Relaxed surfaces of KGa3O5 (Pna21)

Miller indices refer to the conventional cell with roughly a = 8.1 Å, b = 12.5 Å, c = 5.1 Å. A slab's termination, or an adsorbate's site, needn't be the most stable one. Unless it was free, the lattice is the bulk crystal's, which may come from another functional.

A (100) slab (24 Ga, 8 K and 40 O atoms), relaxed in r2SCAN:
72
Lattice="5.0868 0 0 0 12.4921 0 0 0 31.5392" pbc="T T F"
O 2.082 5.12 7.72
K 2.749 7.721 7.67
O 0.067 7.248 8.622
Ga 0.7 5.54 8.824
Ga 2.915 4.088 8.989
O 2.317 2.42 9.247
O 4.644 4.284 9.343
O 1.914 11.801 9.83
O 4.474 9.849 9.906
Ga 2.653 0.954 10.152
Ga 0.124 8.215 10.153
Ga 0.233 11.369 10.204
O 2.005 5.369 10.358
O 4.461 0.507 10.504
O 1.796 8.318 10.841
Ga 2.539 6.765 11.368
O 4.375 7.104 11.563
K 0.186 4.105 11.807
O 2.015 1.231 11.95
K 2.812 10.336 11.993
Ga 0.24 0.758 12.174
O 0.164 11.432 12.48
O 4.637 1.998 13.233
O 1.862 6.705 13.203
Ga 0.071 7.329 13.248
O 2.374 3.851 13.33
Ga 2.825 2.103 13.383
O 4.701 8.935 13.885
Ga 0.268 10.601 14.126
Ga 2.671 5.335 14.232
O 4.454 5.927 14.321
O 1.997 10.625 14.658
O 2.411 1.255 14.928
Ga 2.682 12.072 15.46
O 4.52 11.619 15.563
K 2.695 8.381 15.71
K 0.152 2.135 15.829
O 1.977 5.373 15.976
Ga 0.139 5.826 16.08
O 4.955 7.501 16.611
O 4.54 4.379 16.881
O 1.911 12.173 17.218
Ga 0.128 11.581 17.307
Ga 2.811 4.355 17.413
O 2.158 2.689 17.655
Ga 0.282 8.349 18.156
O 4.917 10.097 18.209
O 4.405 0.459 18.337
Ga 2.614 1.083 18.291
O 2.093 8.244 18.306
O 2.707 5.186 19.059
Ga 2.783 7.004 19.366
K 0.269 4.09 19.546
O 4.558 7.477 19.589
K 2.73 10.351 19.732
O 1.832 0.858 19.976
Ga 5.082 0.519 20.172
O 4.339 2.072 20.698
O 1.918 6.753 21.036
O 4.548 11.615 21.181
Ga 2.777 5.123 21.336
Ga 2.668 1.969 21.386
Ga 0.109 7.2 21.387
O 1.93 3.603 21.633
O 4.458 5.555 21.709
O 2.101 10.53 22.196
O 4.861 8.667 22.292
Ga 0.372 10.334 22.551
Ga 3.243 11.786 22.715
O 2.61 1.002 22.918
O 4.625 11.366 23.82
K 0.206 1.475 23.869

A (011) slab (36 Ga, 12 K and 60 O atoms), relaxed in r2SCAN with the first 36 atoms held:
108
Lattice="8.0908 0 0 0 13.4881 0 0 0 29.1721" pbc="T T F"
O 3.489 2.726 12.491
O 0.556 9.47 12.491
K 6.237 0.896 12.61
K 5.899 7.641 12.61
O 6.169 3.983 13.061
O 5.967 10.727 13.061
Ga 1.709 2.331 13.157
Ga 2.336 9.075 13.157
O 1.037 3.933 13.551
O 3.008 10.677 13.551
Ga 4.439 3.805 13.734
Ga 7.698 10.549 13.734
O 3.704 5.417 13.865
O 0.341 12.161 13.865
Ga 7.594 4.639 14.189
Ga 4.542 11.383 14.189
O 7.75 6.439 14.281
O 4.387 13.183 14.281
O 1.921 1.283 14.708
O 2.124 8.027 14.708
Ga 0.496 0.026 15.057
O 7.054 0.977 15.093
Ga 3.549 6.77 15.057
O 5.082 7.721 15.093
O 4.602 2.581 15.178
O 7.535 9.325 15.178
Ga 3.652 0.941 15.314
Ga 0.393 7.685 15.314
O 7.168 4.001 15.836
O 4.968 10.745 15.836
Ga 6.382 2.398 15.931
Ga 5.754 9.142 15.931
K 1.854 3.807 16.541
K 2.191 10.551 16.541
O 3.123 6.075 16.681
O 0.923 12.819 16.681
K 5.815 2.528 7.942
K 6.322 9.272 7.942
O 3.506 4.509 8.034
O 0.54 11.253 8.034
O 0.341 5.29 8.328
O 3.704 12.034 8.328
O 5.908 6.558 8.501
O 6.228 13.302 8.501
Ga 1.858 4.541 8.667
Ga 2.187 11.285 8.667
Ga 4.42 5.76 9.055
Ga 7.716 12.504 9.055
Ga 7.494 6.469 9.398
Ga 4.642 13.213 9.398
O 0.901 0.229 9.531
O 3.144 6.973 9.531
O 4.088 1.443 9.638
O 8.048 8.187 9.638
O 1.846 3.268 10.075
O 2.199 10.012 10.075
Ga 0.564 1.814 10.36
O 7.031 2.649 10.35
Ga 3.481 8.558 10.36
O 5.105 9.393 10.35
O 4.715 4.405 10.499
O 7.421 11.149 10.499
Ga 3.63 2.872 10.564
Ga 0.416 9.616 10.564
O 7.349 5.739 11.096
O 4.787 12.483 11.096
Ga 6.479 4.174 11.157
Ga 5.657 10.918 11.157
K 1.869 5.796 11.855
K 2.176 12.54 11.855
O 0.805 1.255 12.099
O 3.24 7.999 12.099
K 5.91 5.782 17.127
K 6.227 12.526 17.127
O 3.429 0.919 17.249
O 0.616 7.663 17.249
Ga 1.643 0.507 17.807
O 6.015 2.071 17.808
Ga 2.402 7.251 17.807
O 6.122 8.815 17.808
O 0.868 2.069 18.21
O 3.177 8.813 18.21
Ga 4.359 1.821 18.617
Ga 7.777 8.565 18.617
Ga 7.427 2.732 18.905
Ga 4.709 9.476 18.905
O 7.465 4.531 18.957
O 4.672 11.275 18.957
O 2.145 6.228 19.32
O 1.9 12.972 19.32
O 3.519 3.212 19.352
O 0.526 9.956 19.352
Ga 0.522 5.487 19.943
Ga 3.523 12.231 19.943
O 4.634 0.375 19.958
O 7.502 7.119 19.958
Ga 3.187 4.817 20.176
Ga 0.859 11.562 20.176
Ga 6.427 0.256 20.419
Ga 5.709 7 20.419
O 7.12 1.875 20.512
O 5.016 8.619 20.512
O 4.773 5.552 20.706
O 7.363 12.296 20.706
K 1.675 1.915 21.059
O 1.6 4.567 21.135
K 2.371 8.659 21.059
O 2.445 11.311 21.135

A (211) slab (48 Ga, 16 K and 80 O atoms), relaxed in r2SCAN with the first 56 atoms held:
144
Lattice="12.9985 0 0 3.9812 12.8871 0 0 0 27.9445" pbc="T T F"
K 8.233 0.406 11.721
Ga 13.019 9.087 11.784
O 7.149 11.567 11.818
O 12.014 1.993 11.914
Ga 11.646 0.222 11.972
Ga 11.176 3.555 12.029
O 7.729 5.745 11.966
O 4.872 6.698 11.968
K 3.514 8.919 11.973
K 1.733 2.411 12.229
Ga 7.959 3.996 12.219
O 4.14 11.956 12.318
Ga 5.147 2.453 12.537
O 2.276 5.474 12.472
O 11.372 8.869 12.518
Ga 7.157 9.848 12.626
O 12.35 4.91 12.661
Ga 10.341 10.319 12.695
O 14.228 9.709 12.971
O 9.667 3.882 13.136
O 6.658 3.302 13.391
O 14.511 12.787 13.368
O 8.775 9.706 13.544
O 10.947 11.809 13.461
O 4.03 2.071 13.918
O 5.851 10.112 13.98
Ga 14.459 11.125 14.026
Ga 4.677 11.604 14.069
O 9.599 6.72 14.194
Ga 2.539 6.078 14.288
O 13.465 2.886 14.466
Ga 12.859 4.561 14.502
K 6.032 6.136 14.534
O 3.1 7.79 14.465
O 1.534 0.145 14.712
Ga 9.675 5.009 14.666
K 8.233 12.515 14.79
Ga 9.038 8.309 14.853
O 16.166 10.789 14.887
O 8.033 1.215 14.983
O 3.748 4.967 15.035
O 13.89 5.921 15.037
K 12.531 8.141 15.042
Ga 11.646 12.331 15.041
Ga 7.195 2.777 15.099
K 10.751 1.633 15.298
Ga 3.978 3.218 15.288
O 13.158 11.178 15.387
O 11.293 4.696 15.541
Ga 1.166 1.675 15.606
O 7.39 8.091 15.588
O 8.369 4.132 15.731
Ga 3.176 9.07 15.695
Ga 6.359 9.541 15.765
O 10.247 8.931 16.04
O 5.686 3.104 16.205
O 13.485 4.143 7.845
O 14.059 11.624 7.923
O 4.441 8.074 7.996
O 8.43 4.41 8.227
O 9.725 1.842 8.311
Ga 9.151 0.175 8.421
O 10.764 9.544 8.419
Ga 4.664 6.337 8.501
O 11.849 6.52 8.525
K 14.269 7.643 8.471
O 3.048 2.742 8.613
Ga 10.665 7.805 8.663
K 12.317 1.468 8.787
Ga 1.991 4.191 8.933
Ga 7.977 5.938 8.911
Ga 4.215 9.534 8.97
K 7.855 9.858 9.031
Ga 12.294 4.832 9.07
O 8.97 7.395 9.089
O 11.505 12.623 9.074
K 5.994 2.337 9.213
O 8.126 12.724 9.245
Ga 2.917 1.115 9.261
Ga 9.309 3.263 9.354
O 3.244 5.576 9.499
O 6.297 6.331 9.462
O 15.557 9.588 9.609
O 5.355 10.724 9.583
Ga 11.256 10.876 9.566
Ga 14.463 11.025 9.614
O 10.884 4.066 10.104
O 1.46 0.691 10.203
O 13.729 4.603 10.309
O 12.862 10.347 10.371
O 14.909 12.625 10.358
O 8.222 2.92 10.775
O 9.879 10.917 10.893
O 13.428 7.464 11.04
Ga 5.466 11.919 10.978
Ga 8.706 12.373 10.977
O 4.495 3.634 11.283
Ga 6.517 6.912 11.317
O 6.945 8.663 11.301
Ga 3.836 5.294 11.439
O 5.517 0.986 11.524
Ga 13.659 5.82 11.709
K 10.185 6.761 11.785
O 2.741 2.33 16.368
O 10.55 11.994 16.423
O 4.813 8.855 16.52
O 7.053 10.991 16.549
O 12.854 1.433 16.888
O 14.87 9.39 17.032
O 5.884 5.858 17.221
Ga 10.396 10.343 17.168
Ga 13.668 10.847 17.173
Ga 11.575 5.223 17.441
O 12 7.001 17.48
O 9.54 2.088 17.555
Ga 8.825 3.767 17.662
Ga 5.724 4.147 17.815
Ga 5.067 7.337 17.798
O 12.171 9.936 17.837
O 9.863 5.181 18.01
O 12.903 4.222 18.103
O 4.189 0.433 18.173
Ga 3.269 2.002 18.196
K 8.594 7.53 18.212
Ga 7.714 11.547 18.213
O 14.169 12.192 18.195
O 3.352 7.228 18.33
K 6.797 0.902 18.387
Ga 10.66 0.996 18.403
Ga 13.111 2.445 18.429
Ga 12.741 8.269 18.403
O 7.275 3.558 18.544
O 9.149 10.406 18.475
O 4.225 3.516 18.606
Ga 15.578 8.787 18.833
O 6.183 8.269 18.91
O 1.74 2.105 19.187
K 2.153 5.101 19.162
Ga 5.437 9.839 19.259
O 11.868 1.605 19.533
O 3.685 10.036 19.539
O 6.41 11.293 19.487
O 13.992 8.361 19.628
K 4.6 12.829 20.487

A (111) slab (36 Ga, 12 K and 60 O atoms), relaxed in r2SCAN with the first 41 atoms held:
108
Lattice="9.557 0 0 2.7074 13.2136 0 0 0 27.7068" pbc="T T F"
O 6.059 2.026 11.682
O 7.584 8.598 11.784
O 8.813 5.682 11.851
K 2.18 7.353 11.871
K 1.111 0.687 12.041
Ga 9.176 3.962 12.107
O 2.634 10.41 12.295
O 1.452 3.768 12.397
O 8.037 0 12.554
Ga 10.56 11.414 12.553
Ga 8.366 7.155 12.803
O 3.849 0.487 12.885
Ga 7.156 1.452 13.077
K 5.604 4.696 13.233
O 4.931 8.656 13.151
O 8.356 2.881 13.438
K 7.244 11.244 13.403
O 9.837 7.824 13.606
Ga 3.732 10.003 13.747
O 7.065 6.712 13.992
Ga 2.234 4.277 14.089
O 2.681 6.024 14.247
O 9.981 10.882 14.191
O 4.612 11.469 14.23
Ga 4.146 1.53 14.307
O 3.705 3.256 14.309
O 0.595 0.875 14.598
O 6.061 1.541 14.627
Ga 6.031 8.028 14.622
Ga 10.278 9.184 14.668
O 2.636 8.979 14.914
Ga 9.456 2.469 14.984
O 0.933 3.893 15.298
O 6.728 9.521 15.3
Ga 4.428 12.888 15.338
Ga 3.044 7.221 15.508
O 3.351 0.623 15.754
O 6.106 4.279 15.923
K 9.029 5.949 15.943
O 4.876 7.195 15.856
K 10.668 12.497 16.112
K 3.8 2.172 7.925
O 1.698 6.856 7.887
K 5.24 8.982 8.039
O 4.187 5.082 8.113
O 0.96 1.366 8.158
O 5.338 11.862 8.163
O 7.616 2.433 8.566
Ga 2.451 5.382 8.585
Ga 4.028 12.927 8.685
Ga 9.44 2.614 8.943
Ga 11.162 8.291 8.942
O 1.236 4.006 9.145
O 2.914 9.426 9.243
O 7.546 10.042 9.151
K 8.252 6.138 9.38
Ga 6.471 11.428 9.592
K 9.941 12.921 9.618
Ga 4.885 5.618 9.781
O 9.728 8.157 9.943
O 3.004 12.296 9.999
O 7.255 13.012 10.022
Ga 6.957 2.939 10.244
O 5.324 7.361 10.176
O 6.256 4.586 10.325
O 3.313 2.301 10.428
O 3.096 5.408 10.463
Ga 8.654 9.521 10.524
Ga 3.376 10.601 10.6
O 8.828 2.805 10.727
O 5.248 10.344 10.733
Ga 2.349 3.746 10.806
O 9.567 10.942 11.106
Ga 4.397 1.099 11.302
Ga 5.743 8.614 11.467
Ga 6.496 2.576 16.214
O 9.529 9.158 16.361
O 8.086 11.831 16.376
O 8.318 2.344 16.464
Ga 7.838 10.055 16.653
Ga 5.593 5.697 16.893
O 3.676 12.374 16.913
O 2.255 7.346 17.2
Ga 7.132 13.119 17.169
O 5.697 1.388 17.448
K 3.031 3.163 17.539
O 7.047 6.595 17.46
O 4.186 5.339 17.916
Ga 10.508 8.604 17.882
O 9.714 4.595 18.219
O 1.061 1.812 18.29
Ga 9.197 2.881 18.258
O 7.201 9.626 18.295
Ga 1.549 0.074 18.417
Ga 6.486 8.002 18.374
O 6.082 13.087 18.609
Ga 3.525 6.818 18.744
O 11.441 9.885 18.702
Ga 6.982 1.044 18.766
O 9.372 7.529 18.787
O 10.042 12.543 18.807
Ga 10.278 6.021 19.099
Ga 11.548 11.573 19.112
O 4.866 7.995 19.156
O 7.726 2.529 19.283
O 3.425 12.341 19.781
O 2.271 6.269 19.923
K 5.417 10.636 19.948
